Relaxed surfaces of Bi8S3 (R-3m)

Miller indices refer to the conventional cell with roughly a = 4.3 Å, c = 64.3 Å. A slab's termination, or an adsorbate's site, needn't be the most stable one. Unless it was free, the lattice is the bulk crystal's, which may come from another functional.

A (0 1 -1 11) slab (24 Bi and 9 S atoms), relaxed in RPBE with the first 11 atoms held:
33
Lattice="4.3041 0 0 2.1521 25.3586 0 0 0 21.6523" pbc="T T F"
S 4.304 11.175 10.37
Bi 4.304 15.979 10.494
Bi 2.152 13.833 10.596
Bi 2.152 9.376 10.694
S 4.304 7.278 10.826
Bi 4.304 21.031 10.776
Bi 2.152 18.883 10.877
Bi 2.152 5.179 10.959
Bi 2.152 0.722 11.057
Bi 2.152 23.935 11.159
S 4.304 3.38 11.282
Bi 4.304 16.4 7.36
Bi 2.152 18.487 7.606
Bi 4.304 21.475 7.618
Bi 4.304 11.457 7.664
S 2.152 13.148 7.726
Bi 2.152 0.983 7.793
Bi 4.304 7.185 7.895
S 2.152 9.273 7.941
Bi 2.152 23.55 7.895
S 2.152 5.476 7.988
Bi 4.304 3.013 8.202
Bi 4.304 11.542 13.45
S 2.152 5.282 13.711
S 2.152 9.079 13.665
Bi 4.304 7.37 13.757
Bi 4.304 16.364 13.757
S 2.152 1.407 13.927
Bi 2.152 13.572 13.86
Bi 4.304 3.098 13.988
Bi 2.152 18.439 14.035
Bi 4.304 21.427 14.046
Bi 2.152 23.514 14.292

A (0 1 -1 11) slab (24 Bi and 9 S atoms), relaxed in RPBE with the first 19 atoms held:
33
Lattice="4.3041 0 0 2.1521 25.3586 0 0 0 21.6523" pbc="T T F"
Bi 4.304 16.4 6.11
Bi 4.304 11.457 6.414
Bi 2.152 18.487 6.356
Bi 4.304 21.475 6.368
Bi 2.152 0.983 6.543
S 2.152 13.148 6.476
Bi 4.304 7.185 6.645
Bi 2.152 23.55 6.645
S 2.152 5.476 6.738
S 2.152 9.273 6.691
Bi 4.304 3.013 6.952
S 4.304 11.175 9.12
Bi 4.304 15.979 9.244
Bi 2.152 13.833 9.346
Bi 2.152 9.376 9.444
Bi 4.304 21.031 9.526
S 4.304 7.278 9.576
Bi 2.152 18.883 9.627
Bi 2.152 5.179 9.709
Bi 2.152 0.73 9.717
S 4.304 3.326 9.841
Bi 2.152 23.903 9.832
Bi 4.304 11.521 12.209
S 2.152 5.233 12.436
S 2.152 9.048 12.42
Bi 4.304 7.346 12.504
Bi 4.304 16.364 12.513
S 2.152 1.375 12.628
Bi 2.152 13.557 12.598
Bi 4.304 3.041 12.652
Bi 2.152 18.44 12.78
Bi 4.304 21.448 12.796
Bi 2.152 23.537 12.987

A (0 1 -1 11) slab with N added as an adsorbate (48 Bi, 1 N and 18 S atoms), relaxed in RPBE with the first 38 atoms held:
67
Lattice="8.6083 0 0 2.1521 25.3586 0 0 0 21.6523" pbc="T T F"
Bi 4.304 16.4 6.11
Bi 8.608 16.4 6.11
Bi 4.304 11.457 6.414
Bi 8.608 11.457 6.414
Bi 2.152 18.487 6.356
Bi 6.456 18.487 6.356
Bi 4.304 21.475 6.368
Bi 8.608 21.475 6.368
Bi 2.152 0.983 6.543
Bi 6.456 0.983 6.543
S 2.152 13.148 6.476
S 6.456 13.148 6.476
Bi 4.304 7.185 6.645
Bi 8.608 7.185 6.645
Bi 2.152 23.55 6.645
Bi 6.456 23.55 6.645
S 2.152 5.476 6.738
S 6.456 5.476 6.738
S 2.152 9.273 6.691
S 6.456 9.273 6.691
Bi 4.304 3.013 6.952
Bi 8.608 3.013 6.952
S 4.304 11.175 9.12
S 8.608 11.175 9.12
Bi 4.304 15.979 9.244
Bi 8.608 15.979 9.244
Bi 2.152 13.833 9.346
Bi 6.456 13.833 9.346
Bi 2.152 9.376 9.444
Bi 6.456 9.376 9.444
Bi 4.304 21.031 9.526
Bi 8.608 21.031 9.526
S 4.304 7.278 9.576
S 8.608 7.278 9.576
Bi 2.152 18.883 9.627
Bi 6.456 18.883 9.627
Bi 2.152 5.179 9.709
Bi 6.456 5.179 9.709
Bi 2.187 0.78 9.737
Bi 6.487 0.733 9.795
S 8.597 3.334 9.843
Bi 2.201 23.927 9.831
Bi 6.464 23.927 9.837
S 4.268 3.406 10.059
Bi 4.33 11.546 12.181
Bi 8.67 11.563 12.171
S 6.54 9.18 12.345
S 1.745 5.202 12.405
S 6.578 5.267 12.458
S 2.209 8.955 12.466
Bi 4.331 16.378 12.525
Bi 8.636 16.382 12.517
S 6.635 1.109 12.558
Bi 4.39 7.213 12.597
Bi 2.205 13.603 12.619
Bi 6.494 13.565 12.59
S 2.224 1.507 12.711
Bi 8.591 7.485 12.721
Bi 8.545 2.866 12.768
Bi 4.34 3.236 12.84
Bi 2.18 18.454 12.78
Bi 6.485 18.455 12.779
Bi 4.344 21.412 12.782
Bi 8.643 21.443 12.8
Bi 2.203 23.517 12.978
Bi 6.482 23.52 12.981
N 3.252 5.211 13.141

A (0 1 -1 11) slab with N added as an adsorbate (48 Bi, 1 N and 18 S atoms), relaxed in RPBE with the first 38 atoms held:
67
Lattice="8.6083 0 0 2.1521 25.3586 0 0 0 21.6523" pbc="T T F"
Bi 4.304 16.4 6.11
Bi 8.608 16.4 6.11
Bi 4.304 11.457 6.414
Bi 8.608 11.457 6.414
Bi 2.152 18.487 6.356
Bi 6.456 18.487 6.356
Bi 4.304 21.475 6.368
Bi 8.608 21.475 6.368
Bi 2.152 0.983 6.543
Bi 6.456 0.983 6.543
S 2.152 13.148 6.476
S 6.456 13.148 6.476
Bi 4.304 7.185 6.645
Bi 8.608 7.185 6.645
Bi 2.152 23.55 6.645
Bi 6.456 23.55 6.645
S 2.152 5.476 6.738
S 6.456 5.476 6.738
S 2.152 9.273 6.691
S 6.456 9.273 6.691
Bi 4.304 3.013 6.952
Bi 8.608 3.013 6.952
S 4.304 11.175 9.12
S 8.608 11.175 9.12
Bi 4.304 15.979 9.244
Bi 8.608 15.979 9.244
Bi 2.152 13.833 9.346
Bi 6.456 13.833 9.346
Bi 2.152 9.376 9.444
Bi 6.456 9.376 9.444
Bi 4.304 21.031 9.526
Bi 8.608 21.031 9.526
S 4.304 7.278 9.576
S 8.608 7.278 9.576
Bi 2.152 18.883 9.627
Bi 6.456 18.883 9.627
Bi 2.152 5.179 9.709
Bi 6.456 5.179 9.709
Bi 2.127 0.708 9.731
Bi 6.456 0.714 9.761
S 4.301 3.31 9.829
Bi 2.139 23.874 9.842
S 8.591 3.338 9.864
Bi 6.446 23.896 9.855
Bi 8.575 11.172 12.147
Bi 4.491 11.403 12.058
S 2.235 5.131 12.412
S 6.236 5.217 12.458
Bi 2.168 13.276 12.497
Bi 4.344 16.203 12.49
Bi 8.624 16.264 12.483
S 2.023 1.314 12.612
S 6.503 1.351 12.577
Bi 4.195 3.099 12.617
S 2.501 9.219 12.597
Bi 8.587 2.982 12.663
Bi 6.583 13.439 12.82
Bi 2.205 18.311 12.778
Bi 6.464 18.33 12.772
Bi 4.293 21.374 12.797
Bi 8.613 21.361 12.797
Bi 6.458 23.449 12.999
Bi 2.143 23.466 12.994
Bi 8.366 7.563 13.126
Bi 4.351 7.112 13.21
N 1.028 9.402 13.402
S 6.285 8.796 13.863

A (0 1 -1 11) slab with N added as an adsorbate (48 Bi, 1 N and 18 S atoms), relaxed in RPBE with the first 38 atoms held:
67
Lattice="8.6083 0 0 2.1521 25.3586 0 0 0 21.6523" pbc="T T F"
Bi 4.304 16.4 6.11
Bi 8.608 16.4 6.11
Bi 4.304 11.457 6.414
Bi 8.608 11.457 6.414
Bi 2.152 18.487 6.356
Bi 6.456 18.487 6.356
Bi 4.304 21.475 6.368
Bi 8.608 21.475 6.368
Bi 2.152 0.983 6.543
Bi 6.456 0.983 6.543
S 2.152 13.148 6.476
S 6.456 13.148 6.476
Bi 4.304 7.185 6.645
Bi 8.608 7.185 6.645
Bi 2.152 23.55 6.645
Bi 6.456 23.55 6.645
S 2.152 5.476 6.738
S 6.456 5.476 6.738
S 2.152 9.273 6.691
S 6.456 9.273 6.691
Bi 4.304 3.013 6.952
Bi 8.608 3.013 6.952
S 4.304 11.175 9.12
S 8.608 11.175 9.12
Bi 4.304 15.979 9.244
Bi 8.608 15.979 9.244
Bi 2.152 13.833 9.346
Bi 6.456 13.833 9.346
Bi 2.152 9.376 9.444
Bi 6.456 9.376 9.444
Bi 4.304 21.031 9.526
Bi 8.608 21.031 9.526
S 4.304 7.278 9.576
S 8.608 7.278 9.576
Bi 2.152 18.883 9.627
Bi 6.456 18.883 9.627
Bi 2.152 5.179 9.709
Bi 6.456 5.179 9.709
Bi 2.18 0.742 9.75
Bi 6.456 0.73 9.733
S 8.61 3.327 9.833
Bi 2.166 23.922 9.85
Bi 6.466 23.892 9.842
S 4.303 3.354 9.86
S 2.071 5.307 12.432
S 6.69 5.328 12.426
S 6.397 9.073 12.396
Bi 8.94 11.273 12.402
Bi 3.973 11.352 12.433
Bi 2.104 13.711 12.435
Bi 8.613 7.492 12.51
Bi 4.087 7.617 12.53
Bi 4.408 16.276 12.508
Bi 8.485 16.3 12.514
S 2.261 1.416 12.613
S 6.401 1.469 12.625
Bi 8.516 3.197 12.644
Bi 4.242 3.085 12.674
Bi 6.482 13.235 12.665
Bi 2.15 18.278 12.761
Bi 6.433 18.483 12.789
Bi 4.286 21.395 12.801
Bi 8.629 21.388 12.791
Bi 2.148 23.502 12.996
Bi 6.459 23.464 12.992
N 2.162 10.566 13.826
S 2.211 8.952 14.139

A (0 1 -1 11) slab (48 Bi and 18 S atoms), relaxed in RPBE with the first 38 atoms held:
66
Lattice="8.6083 0 0 2.1521 25.3586 0 0 0 21.6523" pbc="T T F"
Bi 4.304 16.4 6.11
Bi 8.608 16.4 6.11
Bi 4.304 11.457 6.414
Bi 8.608 11.457 6.414
Bi 2.152 18.487 6.356
Bi 6.456 18.487 6.356
Bi 4.304 21.475 6.368
Bi 8.608 21.475 6.368
Bi 2.152 0.983 6.543
Bi 6.456 0.983 6.543
S 2.152 13.148 6.476
S 6.456 13.148 6.476
Bi 4.304 7.185 6.645
Bi 8.608 7.185 6.645
Bi 2.152 23.55 6.645
Bi 6.456 23.55 6.645
S 2.152 5.476 6.738
S 6.456 5.476 6.738
S 2.152 9.273 6.691
S 6.456 9.273 6.691
Bi 4.304 3.013 6.952
Bi 8.608 3.013 6.952
S 4.304 11.175 9.12
S 8.608 11.175 9.12
Bi 4.304 15.979 9.244
Bi 8.608 15.979 9.244
Bi 2.152 13.833 9.346
Bi 6.456 13.833 9.346
Bi 2.152 9.376 9.444
Bi 6.456 9.376 9.444
Bi 4.304 21.031 9.526
Bi 8.608 21.031 9.526
S 4.304 7.278 9.576
S 8.608 7.278 9.576
Bi 2.152 18.883 9.627
Bi 6.456 18.883 9.627
Bi 2.152 5.179 9.709
Bi 6.456 5.179 9.709
Bi 2.154 0.725 9.714
Bi 6.452 0.724 9.714
S 4.304 3.337 9.839
S 8.61 3.33 9.827
Bi 2.153 23.907 9.832
Bi 6.456 23.901 9.83
Bi 4.301 11.542 12.221
Bi 8.605 11.524 12.235
S 2.091 5.25 12.434
S 6.516 5.25 12.433
S 2.183 9.059 12.421
S 6.421 9.06 12.421
Bi 4.301 7.356 12.517
Bi 8.606 7.361 12.515
Bi 4.307 16.384 12.541
Bi 8.611 16.388 12.542
S 2.173 1.386 12.635
S 6.429 1.386 12.637
Bi 8.605 3.062 12.648
Bi 2.141 13.575 12.578
Bi 6.459 13.575 12.577
Bi 4.3 3.03 12.656
Bi 2.157 18.463 12.778
Bi 6.457 18.463 12.778
Bi 4.306 21.451 12.817
Bi 8.61 21.451 12.816
Bi 2.154 23.541 12.986
Bi 6.459 23.541 12.985

A (0 1 -1 11) slab with O added as an adsorbate (48 Bi, 1 O and 18 S atoms), relaxed in RPBE with the first 38 atoms held:
67
Lattice="8.6083 0 0 2.1521 25.3586 0 0 0 21.6523" pbc="T T F"
Bi 4.304 16.4 6.11
Bi 8.608 16.4 6.11
Bi 4.304 11.457 6.414
Bi 8.608 11.457 6.414
Bi 2.152 18.487 6.356
Bi 6.456 18.487 6.356
Bi 4.304 21.475 6.368
Bi 8.608 21.475 6.368
Bi 2.152 0.983 6.543
Bi 6.456 0.983 6.543
S 2.152 13.148 6.476
S 6.456 13.148 6.476
Bi 4.304 7.185 6.645
Bi 8.608 7.185 6.645
Bi 2.152 23.55 6.645
Bi 6.456 23.55 6.645
S 2.152 5.476 6.738
S 6.456 5.476 6.738
S 2.152 9.273 6.691
S 6.456 9.273 6.691
Bi 4.304 3.013 6.952
Bi 8.608 3.013 6.952
S 4.304 11.175 9.12
S 8.608 11.175 9.12
Bi 4.304 15.979 9.244
Bi 8.608 15.979 9.244
Bi 2.152 13.833 9.346
Bi 6.456 13.833 9.346
Bi 2.152 9.376 9.444
Bi 6.456 9.376 9.444
Bi 4.304 21.031 9.526
Bi 8.608 21.031 9.526
S 4.304 7.278 9.576
S 8.608 7.278 9.576
Bi 2.152 18.883 9.627
Bi 6.456 18.883 9.627
Bi 2.152 5.179 9.709
Bi 6.456 5.179 9.709
Bi 2.153 0.721 9.742
Bi 6.455 0.729 9.742
S 4.305 3.328 9.837
S 8.611 3.316 9.847
Bi 2.149 23.902 9.837
Bi 6.462 23.9 9.841
Bi 8.603 11.606 12.112
Bi 4.299 11.566 12.23
S 2 9.173 12.349
S 2.143 5.205 12.397
S 6.46 5.204 12.397
S 6.6 9.171 12.353
Bi 8.605 7.456 12.524
Bi 4.307 16.396 12.528
Bi 8.611 16.411 12.522
S 2.157 1.381 12.59
S 6.448 1.382 12.591
Bi 4.304 3.082 12.626
Bi 8.609 3.081 12.634
Bi 2.163 13.62 12.601
Bi 6.433 13.62 12.599
Bi 2.156 18.481 12.775
Bi 6.455 18.482 12.776
Bi 4.307 21.457 12.804
Bi 8.61 21.453 12.81
Bi 2.153 23.546 12.985
Bi 6.46 23.548 12.989
Bi 4.304 7.357 13.133
O 4.306 7.343 15.076
